Relaxed structures from a DFT study of one Ga atom on free-standing monolayer 1H-MoS2 with one Mo vacancy

They can include metastable forms and reference structures, such as a clean host or a free molecule. Learned potentials proposed many of the starting structures, and made any amorphous part.

A slab (GaMo26S54, net moment 1 μB), relaxed in r2SCAN+rVV10:
81
Lattice="14.2758 8.2421 0 -14.2758 8.2421 0 0 0 17" pbc="T T F"
S -7.913 4.567 6.942
S -4.754 4.578 6.941
S -1.592 4.626 6.933
S 1.59 4.626 6.934
S 4.751 4.578 6.942
S 7.911 4.568 6.942
S -9.473 7.307 6.929
S -6.334 7.32 6.94
S -3.173 7.338 6.94
S -0.001 7.347 6.944
S 3.172 7.338 6.94
S 6.332 7.32 6.94
S 9.472 7.308 6.93
S -7.935 10.069 6.94
S -4.77 10.066 6.94
S -1.59 10.078 6.941
S 1.587 10.078 6.941
S 4.768 10.066 6.94
S 7.933 10.069 6.941
S -3.212 12.792 6.931
S 3.21 12.791 6.929
S -3.164 1.828 6.958
S 3.162 1.828 6.957
S -0.001 1.9 6.964
S 12.627 7.29 6.958
S -0.002 12.831 6.956
S 1.649 15.53 6.954
Ga 0 0 8.509
Mo -4.762 2.748 8.5
Mo 4.76 2.748 8.5
Mo -1.605 2.834 8.504
Mo 1.603 2.833 8.504
Mo -9.495 5.481 8.498
Mo -6.334 5.491 8.499
Mo -3.176 5.514 8.5
Mo -0.001 5.521 8.502
Mo 3.173 5.514 8.501
Mo 6.332 5.491 8.5
Mo 9.493 5.481 8.499
Mo -11.021 8.213 8.497
Mo -7.914 8.234 8.499
Mo -4.759 8.242 8.499
Mo 4.757 8.242 8.5
Mo 7.912 8.234 8.499
Mo 11.019 8.214 8.5
Mo -1.59 8.254 8.5
Mo 1.588 8.254 8.5
Mo -6.355 10.981 8.499
Mo -3.189 10.978 8.5
Mo -0.001 10.987 8.499
Mo 3.187 10.978 8.499
Mo 6.353 10.981 8.499
Mo -1.653 13.678 8.499
Mo 1.652 13.678 8.497
S -12.628 7.29 10.041
S 12.624 7.29 10.045
S -11.111 10.067 10.044
S 11.109 10.069 10.045
S 0 12.831 10.042
S -0.001 1.91 10.052
S -7.914 4.568 10.056
S -4.755 4.579 10.059
S -1.595 4.629 10.071
S 1.592 4.628 10.071
S 4.753 4.578 10.059
S 7.911 4.568 10.056
S -9.474 7.307 10.067
S -6.335 7.321 10.059
S -3.175 7.339 10.059
S -0.001 7.349 10.057
S 3.172 7.34 10.06
S 6.332 7.32 10.059
S 9.471 7.307 10.068
S -7.935 10.068 10.058
S -4.771 10.067 10.058
S -1.59 10.079 10.058
S 1.587 10.079 10.058
S 4.768 10.067 10.059
S 7.932 10.068 10.058
S -3.212 12.792 10.069
S 3.21 12.792 10.068
